Relaxed structures from a DFT study of an adlayer of Me-amd on Sc/Si-terminated ScSi(010) (axes c < a < b)

They can include metastable forms and reference structures, such as a clean host or a free molecule. Learned potentials proposed many of the starting structures, and made any amorphous part.

A slab (C20H45N10Sc44Si44), relaxed in rev-vdW-DF2 with the first 44 atoms held:
163
Lattice="13.552 0 0 -4.034 11.804 0 0 0 27.5" pbc="T T F"
Sc 0.741 0.536 6
Sc 8.998 1.61 6
Sc 3.703 2.683 6
Sc 11.96 3.756 6
Sc 6.666 4.829 6
Sc 1.371 5.902 6
Sc 9.628 6.975 6
Sc 4.334 8.048 6
Sc -0.961 9.121 6
Sc 7.296 10.194 6
Sc 2.001 11.267 6
Si 3.388 0 6.562
Si 11.645 1.073 6.562
Si 6.35 2.146 6.562
Si 1.056 3.219 6.562
Si 9.313 4.292 6.562
Si 4.018 5.365 6.562
Si -1.276 6.439 6.562
Si 6.981 7.512 6.562
Si 1.686 8.585 6.562
Si 9.943 9.658 6.562
Si 4.649 10.731 6.562
Si 10.164 0 8.182
Si 4.869 1.073 8.182
Si -0.425 2.146 8.182
Si 7.832 3.219 8.182
Si 2.537 4.292 8.182
Si 10.794 5.365 8.182
Si 5.5 6.439 8.182
Si 0.205 7.512 8.182
Si 8.462 8.585 8.182
Si 3.167 9.658 8.182
Si -2.127 10.731 8.182
Sc 7.517 0.536 8.744
Sc 2.222 1.61 8.744
Sc 10.479 2.683 8.744
Sc 5.184 3.756 8.744
Sc -0.11 4.829 8.744
Sc 8.147 5.902 8.744
Sc 2.852 6.975 8.744
Sc -2.442 8.048 8.744
Sc 5.815 9.121 8.744
Sc 0.52 10.194 8.744
Sc 8.777 11.267 8.744
Sc 10.186 0.013 10.946
Sc 4.868 1.074 10.947
Sc 7.81 3.214 10.943
Sc 2.507 4.288 10.938
Sc 10.781 5.37 10.924
Sc 5.492 6.438 10.925
Sc 0.217 7.511 10.93
Sc 8.477 8.581 10.926
Sc 3.187 9.651 10.924
Sc -2.106 10.735 10.938
Sc -0.445 2.138 10.955
Si 7.525 0.538 11.503
Si 2.211 1.609 11.52
Si 10.458 2.702 11.518
Si 5.155 3.759 11.489
Si -0.138 4.829 11.501
Si 8.126 5.893 11.497
Si 2.848 6.966 11.521
Si -2.419 8.058 11.498
Si 5.846 9.123 11.479
Si 0.543 10.19 11.488
Si 8.797 11.249 11.514
Si 9.628 6.979 13.037
Si 0.76 0.481 13.123
Si 3.668 2.727 13.115
Si 11.909 3.809 13.12
Si 6.607 4.807 13.103
Si 1.319 5.878 13.11
Si 4.39 8.059 13.081
Si -0.893 9.144 13.106
Si 2.029 11.223 13.108
Si 8.99 1.637 13.165
Si 7.329 10.167 13.157
Sc 4.667 10.73 13.539
Sc 3.441 0.042 13.719
Sc 11.676 1.098 13.708
Sc 6.302 2.102 13.717
Sc 0.971 3.163 13.733
Sc 3.96 5.442 13.734
Sc -1.324 6.52 13.737
Sc 7.021 7.441 13.728
Sc 1.771 8.509 13.744
Sc 9.243 4.4 13.758
Sc 10.014 9.555 13.757
N 3.951 0.439 15.799
N 12.06 1.388 15.845
N 5.851 1.745 15.823
N 0.41 2.707 15.8
H 2.065 3.989 15.765
H 4.651 4.225 15.844
N 8.889 5.103 15.805
N 3.623 6.061 15.804
N 7.397 6.893 15.801
N -1.631 7.14 15.801
N 2.329 7.998 15.802
N 10.44 8.937 15.819
H -1.856 11.146 15.762
H 10.269 0.313 15.948
H 7.528 2.986 15.893
H 10.294 3.531 15.861
H -0.34 5.486 15.859
H 5.89 8.354 15.867
H 1.2 9.775 15.874
H 8.972 10.44 15.892
C 4.904 1.075 16.48
C -0.511 2.031 16.488
C 1.476 3.4 16.5
C 4.348 5.031 16.545
C 8.172 6.022 16.462
C -0.739 6.259 16.546
C 3.025 7.062 16.463
C -2.338 8.059 16.47
C -1.16 11.579 16.508
C 11.039 0.711 16.634
C 6.899 2.399 16.586
C 9.771 4.218 16.561
C 6.547 7.8 16.567
C 1.746 9.099 16.564
C 9.588 9.835 16.59
H 2.196 2.718 16.991
H 5.282 5.399 17.005
H 0.141 6.786 16.96
H 2.269 0.463 17.13
H 7.569 1.684 17.103
H 10.57 4.76 17.096
H 7.109 8.56 17.14
H 2.504 9.73 17.07
H -0.827 10.729 17.134
H 1.12 4.14 17.243
H 8.88 9.3 17.244
H -3.409 10.561 17.214
H 7.394 11.656 17.214
H 10.513 1.386 17.337
H 6.516 3.119 17.336
H 9.239 3.577 17.289
H 3.744 4.539 17.329
H 5.877 7.281 17.274
H 1.015 8.77 17.328
H -1.232 5.713 17.372
C 4.936 1.053 17.993
C -0.477 1.987 18.002
C 8.187 6.077 17.978
C 3.121 7.169 17.972
C -2.219 8.093 17.981
H 5.916 0.698 18.349
H 8.25 7.114 18.337
H -1.161 8.193 18.273
H 3.527 8.151 18.262
H 4.162 0.413 18.425
H 12.953 0.955 18.362
H 4.806 2.071 18.396
H 0.454 2.387 18.415
H 12.238 2.57 18.421
H 9.016 5.511 18.414
H 7.249 5.657 18.383
H 3.753 6.394 18.415
H 2.12 7.096 18.429
H 10.973 7.152 18.427
H -2.775 8.918 18.437

A slab (C20H45N10Sc44Si44), relaxed in rev-vdW-DF2 with the first 44 atoms held:
163
Lattice="13.552 0 0 -4.034 11.804 0 0 0 27.5" pbc="T T F"
Sc 0.741 0.536 6
Sc 8.998 1.61 6
Sc 3.703 2.683 6
Sc 11.96 3.756 6
Sc 6.666 4.829 6
Sc 1.371 5.902 6
Sc 9.628 6.975 6
Sc 4.334 8.048 6
Sc -0.961 9.121 6
Sc 7.296 10.194 6
Sc 2.001 11.267 6
Si 3.388 0 6.562
Si 11.645 1.073 6.562
Si 6.35 2.146 6.562
Si 1.056 3.219 6.562
Si 9.313 4.292 6.562
Si 4.018 5.365 6.562
Si -1.276 6.439 6.562
Si 6.981 7.512 6.562
Si 1.686 8.585 6.562
Si 9.943 9.658 6.562
Si 4.649 10.731 6.562
Si 10.164 0 8.182
Si 4.869 1.073 8.182
Si -0.425 2.146 8.182
Si 7.832 3.219 8.182
Si 2.537 4.292 8.182
Si 10.794 5.365 8.182
Si 5.5 6.439 8.182
Si 0.205 7.512 8.182
Si 8.462 8.585 8.182
Si 3.167 9.658 8.182
Si -2.127 10.731 8.182
Sc 7.517 0.536 8.744
Sc 2.222 1.61 8.744
Sc 10.479 2.683 8.744
Sc 5.184 3.756 8.744
Sc -0.11 4.829 8.744
Sc 8.147 5.902 8.744
Sc 2.852 6.975 8.744
Sc -2.442 8.048 8.744
Sc 5.815 9.121 8.744
Sc 0.52 10.194 8.744
Sc 8.777 11.267 8.744
Sc 4.898 1.076 10.938
Sc -0.405 2.151 10.943
Sc 2.537 4.291 10.947
Sc 10.771 5.352 10.946
Sc 5.477 6.433 10.939
Sc 0.184 7.517 10.924
Sc 8.446 8.587 10.927
Sc 3.154 9.658 10.93
Sc -2.121 10.73 10.925
Sc 6.142 11.798 10.925
Sc 7.85 3.227 10.955
Si 7.543 0.537 11.501
Si 2.25 1.605 11.489
Si 10.499 2.662 11.518
Si 5.194 3.755 11.52
Si -0.12 4.827 11.502
Si 8.126 5.92 11.514
Si 2.828 6.979 11.488
Si -2.475 8.045 11.479
Si 5.79 9.111 11.499
Si 0.522 10.202 11.521
Si 8.797 11.276 11.497
Si 7.295 10.19 13.036
Si 0.799 0.556 13.102
Si 9.049 1.555 13.121
Si 3.737 2.636 13.114
Si 6.645 4.883 13.122
Si 1.342 5.946 13.108
Si 4.264 8.025 13.108
Si -1.019 9.109 13.081
Si 2.049 11.291 13.107
Si 11.966 3.727 13.165
Si 9.593 7.002 13.158
Sc -1.296 6.438 13.539
Sc 6.434 2.202 13.734
Sc 1.103 3.262 13.714
Sc 9.281 4.267 13.709
Sc 3.964 5.321 13.716
Sc 1.6 8.66 13.744
Sc 9.901 9.726 13.729
Sc 4.692 10.648 13.739
Sc -0.59 11.725 13.737
Sc 11.715 0.964 13.758
Sc 6.908 7.614 13.758
N 12.08 0.263 15.802
H 5.319 1.4 15.759
N 6.995 2.656 15.801
N 1.551 3.624 15.819
N 8.894 3.978 15.845
N 3.46 4.916 15.795
H 5.221 6.031 15.758
N 6.495 8.249 15.818
H -2.541 8.782 15.829
N 1.05 9.176 15.803
N 5.013 10.044 15.804
N 9.533 10.273 15.803
N -0.251 11.108 15.808
H 3.541 11.539 15.802
H 2.737 1.13 15.852
H 10.682 1.839 15.897
H -0.148 2.415 15.887
H 10.653 5.105 15.944
H 7.818 6.615 15.924
H 2.187 7.403 15.87
C 5.924 1.967 16.499
C 7.918 3.328 16.489
C 2.505 4.284 16.476
C 4.536 5.581 16.503
C 5.74 9.142 16.472
C -3.162 9.354 16.549
C 0.354 10.11 16.465
C 4.085 10.904 16.531
C 8.77 11.152 16.463
C 3.054 0.329 16.553
C 11.21 1.139 16.579
C 0.496 2.982 16.582
C 9.91 4.663 16.634
C 7.304 7.325 16.605
C 1.645 8.08 16.563
H 5.219 2.651 17.008
H -1.906 11.759 17.025
H 10.417 0.588 17.115
H -0.157 3.705 17.111
H 5.153 4.894 17.113
H 4.196 6.42 17.141
H 0.895 7.447 17.078
H 9.834 8.607 17.142
H 3.31 10.341 17.081
H 6.276 1.209 17.226
H 9.506 5.494 17.244
H 8.097 7.834 17.18
H -2.453 9.863 17.224
H 4.574 11.603 17.236
H 3.661 0.83 17.33
H 11.75 1.761 17.318
H 0.871 2.248 17.323
H 10.47 3.986 17.306
H 6.72 6.709 17.314
H 2.383 8.414 17.318
C 7.89 3.37 18.003
C 2.477 4.299 17.99
C 5.682 9.09 17.987
C 0.266 10.004 17.974
C 8.735 11.156 17.978
H 1.511 4.689 18.349
H 5.02 8.269 18.316
H -0.135 9.021 18.268
H 7.703 11.216 18.349
H 13.296 0.24 18.37
H 7.005 2.886 18.425
H 8.783 2.872 18.416
H 2.568 3.274 18.387
H 7.918 4.411 18.359
H 3.276 4.906 18.424
H 6.671 8.894 18.42
H 5.295 10.018 18.421
H 1.269 10.08 18.427
H 9.204 10.268 18.414
H -0.367 10.777 18.421

A slab (C20H45N10Sc44Si44), relaxed in rev-vdW-DF2 with the first 44 atoms held:
163
Lattice="13.552 0 0 -4.034 11.804 0 0 0 27.5" pbc="T T F"
Sc 0.741 0.536 6
Sc 8.998 1.61 6
Sc 3.703 2.683 6
Sc 11.96 3.756 6
Sc 6.666 4.829 6
Sc 1.371 5.902 6
Sc 9.628 6.975 6
Sc 4.334 8.048 6
Sc -0.961 9.121 6
Sc 7.296 10.194 6
Sc 2.001 11.267 6
Si 3.388 0 6.562
Si 11.645 1.073 6.562
Si 6.35 2.146 6.562
Si 1.056 3.219 6.562
Si 9.313 4.292 6.562
Si 4.018 5.365 6.562
Si -1.276 6.439 6.562
Si 6.981 7.512 6.562
Si 1.686 8.585 6.562
Si 9.943 9.658 6.562
Si 4.649 10.731 6.562
Si 10.164 0 8.182
Si 4.869 1.073 8.182
Si -0.425 2.146 8.182
Si 7.832 3.219 8.182
Si 2.537 4.292 8.182
Si 10.794 5.365 8.182
Si 5.5 6.439 8.182
Si 0.205 7.512 8.182
Si 8.462 8.585 8.182
Si 3.167 9.658 8.182
Si -2.127 10.731 8.182
Sc 7.517 0.536 8.744
Sc 2.222 1.61 8.744
Sc 10.479 2.683 8.744
Sc 5.184 3.756 8.744
Sc -0.11 4.829 8.744
Sc 8.147 5.902 8.744
Sc 2.852 6.975 8.744
Sc -2.442 8.048 8.744
Sc 5.815 9.121 8.744
Sc 0.52 10.194 8.744
Sc 8.777 11.267 8.744
Sc 10.164 0 10.926
Sc 4.862 1.079 10.947
Sc -0.436 2.144 10.937
Sc 7.804 3.221 10.939
Sc 2.53 4.294 10.931
Sc 10.781 5.359 10.933
Sc 5.513 6.445 10.933
Sc 0.212 7.51 10.931
Sc 8.49 8.583 10.939
Sc 3.178 9.66 10.937
Sc -2.119 10.725 10.947
Si 7.507 0.525 11.498
Si 2.208 1.624 11.509
Si 10.46 2.681 11.483
Si 5.163 3.774 11.516
Si -0.129 4.821 11.493
Si 8.147 5.902 11.525
Si 2.87 6.983 11.494
Si -2.421 8.03 11.517
Si 5.834 9.123 11.483
Si 0.534 10.18 11.51
Si 8.787 11.278 11.498
Si 1.371 5.902 13.037
Si 8.983 1.602 13.059
Si 11.911 3.73 13.098
Si 6.62 4.872 13.118
Si 9.674 6.931 13.118
Si 4.383 8.075 13.099
Si 7.311 10.202 13.06
Si 0.729 0.561 13.158
Si 3.678 2.717 13.162
Si -0.936 9.087 13.163
Si 2.013 11.242 13.159
Sc 3.389 0 13.536
Sc 11.59 1.048 13.712
Sc 6.366 2.161 13.694
Sc 9.223 4.229 13.737
Sc 3.955 5.451 13.747
Sc -1.213 6.353 13.748
Sc 7.069 7.573 13.736
Sc 9.927 9.641 13.698
Sc 4.707 10.757 13.718
Sc 1 3.308 13.751
Sc 1.741 8.496 13.751
H 10.315 4.941 15.72
H 5.974 6.874 15.748
N 11.067 0.718 15.787
H 12.621 2.11 15.827
N 6.718 2.4 15.832
N 8.572 3.777 15.774
N 0.632 3.942 15.82
N -0.805 5.78 15.818
N 3.549 6.027 15.818
N 2.111 7.864 15.821
N 7.73 8.017 15.767
N 9.58 9.399 15.84
H 3.663 9.716 15.806
N 5.239 11.082 15.797
H 5.095 1.089 15.935
H 1.923 2.284 15.89
H 4.964 4.469 15.915
H -2.224 7.335 15.914
H 0.809 9.514 15.89
H -2.402 10.774 15.916
C 12.023 1.505 16.534
C 7.654 3.11 16.47
C 9.586 4.546 16.463
C -0.076 4.87 16.478
C 2.82 6.938 16.479
C 6.731 7.245 16.473
C 8.649 8.681 16.471
C 4.277 10.286 16.529
C 6.14 11.8 16.46
C 5.756 1.646 16.623
C 1.404 2.97 16.591
C 4.343 5.082 16.599
C -1.6 6.725 16.599
C 1.337 8.834 16.591
C -3.013 10.174 16.616
H 9.186 5.43 16.995
H 7.142 6.348 16.977
H 12.73 0.883 17.116
H 3.581 10.899 17.133
H 11.555 2.233 17.226
H 5.104 2.286 17.249
H 2.194 3.429 17.206
H 10.201 3.951 17.166
H 3.731 4.375 17.185
H -0.989 7.435 17.182
H 6.155 7.832 17.215
H 0.553 8.373 17.213
H -2.309 9.549 17.198
H 1.95 9.477 17.246
H 4.738 9.522 17.185
H 6.232 0.894 17.281
H 0.79 2.335 17.253
H 5.04 5.567 17.306
H 11.258 6.24 17.308
H -3.492 10.897 17.303
C 10.211 0.02 17.974
C 7.634 3.146 17.984
C -0.112 4.88 17.994
C 2.86 6.929 17.994
C 8.61 8.588 17.982
H 10.029 1.043 18.343
H 6.661 3.521 18.342
H -1.079 4.48 18.35
H 3.835 7.31 18.347
H 8.589 7.533 18.298
H 7.175 11.535 18.339
H 7.749 2.131 18.398
H 8.419 3.78 18.407
H 0.681 4.274 18.443
H -0.028 5.901 18.389
H 2.76 5.909 18.39
H 2.08 7.548 18.446
H 7.691 9.052 18.375
H 5.436 11.161 18.431
H 9.468 9.071 18.46

A slab (C20H45N10Sc44Si44), relaxed in rev-vdW-DF2 with the first 44 atoms held:
163
Lattice="13.552 0 0 -4.034 11.804 0 0 0 27.5" pbc="T T F"
Sc 0.741 0.536 6
Sc 8.998 1.61 6
Sc 3.703 2.683 6
Sc 11.96 3.756 6
Sc 6.666 4.829 6
Sc 1.371 5.902 6
Sc 9.628 6.975 6
Sc 4.334 8.048 6
Sc -0.961 9.121 6
Sc 7.296 10.194 6
Sc 2.001 11.267 6
Si 3.388 0 6.562
Si 11.645 1.073 6.562
Si 6.35 2.146 6.562
Si 1.056 3.219 6.562
Si 9.313 4.292 6.562
Si 4.018 5.365 6.562
Si -1.276 6.439 6.562
Si 6.981 7.512 6.562
Si 1.686 8.585 6.562
Si 9.943 9.658 6.562
Si 4.649 10.731 6.562
Si 10.164 0 8.182
Si 4.869 1.073 8.182
Si -0.425 2.146 8.182
Si 7.832 3.219 8.182
Si 2.537 4.292 8.182
Si 10.794 5.365 8.182
Si 5.5 6.439 8.182
Si 0.205 7.512 8.182
Si 8.462 8.585 8.182
Si 3.167 9.658 8.182
Si -2.127 10.731 8.182
Sc 7.517 0.536 8.744
Sc 2.222 1.61 8.744
Sc 10.479 2.683 8.744
Sc 5.184 3.756 8.744
Sc -0.11 4.829 8.744
Sc 8.147 5.902 8.744
Sc 2.852 6.975 8.744
Sc -2.442 8.048 8.744
Sc 5.815 9.121 8.744
Sc 0.52 10.194 8.744
Sc 8.777 11.267 8.744
Sc 10.168 0.009 10.939
Sc 4.874 1.072 10.929
Sc 2.528 4.299 10.928
Sc 5.497 6.428 10.937
Sc 0.205 7.511 10.935
Sc 8.463 8.581 10.925
Sc 3.165 9.658 10.926
Sc -2.127 10.742 10.925
Sc -0.444 2.149 10.95
Sc 7.839 3.223 10.952
Sc 10.798 5.37 10.958
Si 7.525 0.549 11.503
Si 2.216 1.615 11.478
Si 10.479 2.695 11.548
Si 5.181 3.753 11.485
Si -0.127 4.822 11.527
Si 8.149 5.904 11.526
Si 2.86 6.975 11.5
Si -2.436 8.062 11.485
Si 5.807 9.104 11.47
Si 0.515 10.2 11.492
Si 8.779 11.266 11.513
Si 0.765 0.559 13.102
Si 3.696 2.681 13.056
Si 6.625 4.808 13.11
Si 1.376 5.906 13.065
Si 9.673 7.022 13.104
Si 4.347 8.032 13.149
Si -0.991 9.167 13.094
Si 7.266 10.141 13.073
Si 2.014 11.251 13.089
Si 9.002 1.631 13.184
Si 11.946 3.75 13.201
Sc 4.649 10.727 13.537
Sc 3.426 0.036 13.707
Sc 6.299 2.11 13.721
Sc 1.092 3.242 13.721
Sc 3.958 5.32 13.731
Sc -1.191 6.508 13.742
Sc 7.039 7.458 13.728
Sc 1.656 8.578 13.685
Sc 9.885 9.72 13.718
Sc 11.679 0.945 13.76
Sc 9.251 4.414 13.778
N 11.947 0.154 15.809
N 3.931 0.37 15.789
N 5.76 1.765 15.796
H 7.363 3.099 15.841
N 1.52 3.531 15.833
N 3.352 4.937 15.785
H 11.373 5.723 15.765
H 5.096 6.094 15.79
N -0.511 6.987 15.768
N 7.459 6.957 15.818
N 1.286 8.438 15.83
H -2.754 8.601 15.829
H 6.356 8.745 15.833
N 9.391 10.159 15.801
H -1.79 10.953 15.756
H 10.441 1.604 15.89
H 0.077 2.017 15.915
N 8.853 5.083 15.864
H 2.717 9.957 15.891
H 10.331 3.611 16.041
C 4.852 1.053 16.462
C 6.741 2.518 16.548
C 2.424 4.274 16.473
C 4.334 5.722 16.505
C 8.135 6.023 16.498
C -1.45 6.153 16.485
C 0.385 7.688 16.465
C 10.133 9.137 16.536
C 8.616 11.024 16.465
C -1.08 11.371 16.495
C 11.02 0.968 16.585
C 0.615 2.693 16.604
C 6.778 8.019 16.558
C 2.18 9.297 16.596
C 9.631 4.166 16.694
H -0.975 5.289 16.99
H 3.901 6.616 16.996
H 9.48 8.37 16.987
H -0.632 10.508 17.024
H 10.266 0.37 17.134
H 7.426 1.873 17.134
H 2.33 0.143 17.205
H -0.154 3.269 17.156
H 6.294 3.266 17.233
H 9.02 3.415 17.225
H -2.063 6.701 17.227
H 5.932 7.663 17.173
H 7.455 8.595 17.21
H 2.946 8.733 17.165
H 11.514 1.642 17.313
H 1.142 2.039 17.325
H 4.899 5.141 17.26
H -2.761 9.544 17.325
H 1.646 9.965 17.296
H 10.253 4.673 17.451
C 4.907 1.03 17.974
C 2.413 4.362 17.985
C 8.105 6.009 18.015
C 0.343 7.625 17.979
C 8.515 10.98 17.977
H 5.877 0.632 18.313
H 2.678 5.374 18.322
H 0.256 6.584 18.32
H 7.474 10.815 18.297
H 12.858 0.144 18.406
H 4.112 0.423 18.42
H 4.831 2.051 18.38
H 3.154 3.671 18.422
H 1.435 4.104 18.405
H 7.941 4.988 18.39
H 9.069 6.348 18.433
H 7.32 6.652 18.424
H 1.231 8.065 18.443
H -0.543 8.161 18.362
H 9.134 10.197 18.424

A slab (C24H54N12Sc44Si44), relaxed in rev-vdW-DF2 with the first 44 atoms held:
178
Lattice="13.552 0 0 -4.034 11.804 0 0 0 27.5" pbc="T T F"
Sc 0.741 0.536 6
Sc 8.998 1.61 6
Sc 3.703 2.683 6
Sc 11.96 3.756 6
Sc 6.666 4.829 6
Sc 1.371 5.902 6
Sc 9.628 6.975 6
Sc 4.334 8.048 6
Sc -0.961 9.121 6
Sc 7.296 10.194 6
Sc 2.001 11.267 6
Si 3.388 0 6.562
Si 11.645 1.073 6.562
Si 6.35 2.146 6.562
Si 1.056 3.219 6.562
Si 9.313 4.292 6.562
Si 4.018 5.365 6.562
Si -1.276 6.439 6.562
Si 6.981 7.512 6.562
Si 1.686 8.585 6.562
Si 9.943 9.658 6.562
Si 4.649 10.731 6.562
Si 10.164 0 8.182
Si 4.869 1.073 8.182
Si -0.425 2.146 8.182
Si 7.832 3.219 8.182
Si 2.537 4.292 8.182
Si 10.794 5.365 8.182
Si 5.5 6.439 8.182
Si 0.205 7.512 8.182
Si 8.462 8.585 8.182
Si 3.167 9.658 8.182
Si -2.127 10.731 8.182
Sc 7.517 0.536 8.744
Sc 2.222 1.61 8.744
Sc 10.479 2.683 8.744
Sc 5.184 3.756 8.744
Sc -0.11 4.829 8.744
Sc 8.147 5.902 8.744
Sc 2.852 6.975 8.744
Sc -2.442 8.048 8.744
Sc 5.815 9.121 8.744
Sc 0.52 10.194 8.744
Sc 8.777 11.267 8.744
Sc 10.153 0.003 10.945
Sc 4.873 1.052 10.934
Sc -0.433 2.169 10.943
Sc 7.84 3.197 10.943
Sc 2.533 4.314 10.934
Sc 10.806 5.364 10.945
Sc 5.497 6.427 10.922
Sc 8.462 8.585 10.92
Sc -2.125 10.743 10.922
Sc 0.222 7.529 10.966
Sc 3.151 9.642 10.966
Si 7.514 0.52 11.534
Si 2.218 1.623 11.46
Si 10.479 2.683 11.532
Si 5.189 3.743 11.46
Si -0.107 4.847 11.534
Si 8.156 5.895 11.501
Si 2.864 6.982 11.514
Si -2.432 8.064 11.481
Si 5.804 9.106 11.481
Si 0.509 10.188 11.514
Si 8.769 11.275 11.501
Si 3.703 2.683 13.015
Si 0.765 0.578 13.067
Si 6.642 4.789 13.067
Si 1.394 5.958 13.119
Si 9.663 7.011 13.078
Si 4.369 8.004 13.101
Si -0.996 9.167 13.101
Si 7.262 10.16 13.078
Si 1.979 11.213 13.119
Si 9.01 1.612 13.167
Si 11.948 3.755 13.167
Sc 3.39 0.083 13.724
Sc 6.283 2.087 13.722
Sc 1.123 3.28 13.722
Sc 4.017 5.284 13.724
Sc -1.243 6.491 13.722
Sc 7.045 7.439 13.704
Sc 9.88 9.732 13.704
Sc 4.616 10.68 13.722
Sc 11.722 0.992 13.755
Sc 9.237 4.374 13.755
Sc 1.687 8.586 14.086
H 9.477 0.147 15.739
H 11.481 5.223 15.739
N 7.549 6.913 15.742
H -2.901 8.589 15.683
H 6.275 8.584 15.684
N 9.375 10.258 15.742
H 1.451 0.466 15.845
N 3.51 0.783 15.803
N 5.665 1.602 15.752
H 7.709 2.045 15.77
H -0.302 3.322 15.769
N 1.742 3.767 15.752
N 3.896 4.585 15.803
H 5.956 4.901 15.846
N -0.948 6.98 15.801
N 4.321 10.193 15.801
N 12.203 0.437 15.851
N 8.756 4.931 15.85
N 2.995 8.314 15.975
N 0.379 8.859 15.975
H 11.375 2.333 16.078
H 9.586 3.036 16.076
H 1.873 6.561 16.198
H 1.501 10.611 16.196
C 4.59 1.22 16.445
C 2.816 4.148 16.445
C -1.841 6.043 16.45
C 6.8 7.949 16.431
C 10.124 9.223 16.431
C 5.214 11.13 16.45
C 6.894 1.815 16.485
C 0.513 3.553 16.485
C 8.155 5.964 16.457
C -0.44 7.984 16.535
C 3.814 9.189 16.535
C 8.769 11.208 16.457
C 2.287 0.563 16.554
C 5.12 4.804 16.554
C 11.624 1.463 16.707
C 9.336 3.905 16.706
H 10.74 6.489 16.732
H 6.185 10.685 16.731
C 2.513 7.221 16.803
C 0.862 9.952 16.802
H 7.218 0.918 17.04
H 0.188 4.45 17.039
H 9.494 8.529 17.018
H 7.431 8.642 17.02
H 6.017 7.541 17.09
H -2.645 9.631 17.091
H 10.692 1.149 17.213
H 2.046 1.398 17.231
H 0.563 2.71 17.196
H 6.844 2.658 17.196
H 5.36 3.97 17.231
H 10.267 4.22 17.212
H 5.091 5.729 17.166
H 3.341 6.615 17.194
H 0.034 10.558 17.193
H -1.718 11.443 17.166
H -1.407 5.561 17.346
H 4.78 11.612 17.346
H 12.31 1.826 17.491
H 8.65 3.541 17.489
H 1.919 7.566 17.671
H 1.455 9.608 17.67
C 4.67 1.226 17.96
C 2.736 4.143 17.96
C 8.145 6.022 17.974
C -0.78 8.035 18.015
C 4.154 9.138 18.015
C 8.78 11.148 17.974
H -1.836 7.798 18.201
H 5.21 9.377 18.201
H 5.449 0.516 18.284
H 4.964 2.211 18.349
H 2.442 3.158 18.349
H 1.957 4.853 18.284
H 7.863 7.011 18.35
H 9.056 10.157 18.349
H -0.015 0.07 18.385
H 3.73 0.932 18.438
H 3.676 4.438 18.437
H 7.425 5.292 18.384
H 9.13 5.764 18.387
H 7.795 11.41 18.387
H 3.936 8.167 18.469
H -0.56 9.006 18.469
H -0.186 7.274 18.552
H 3.559 9.898 18.553
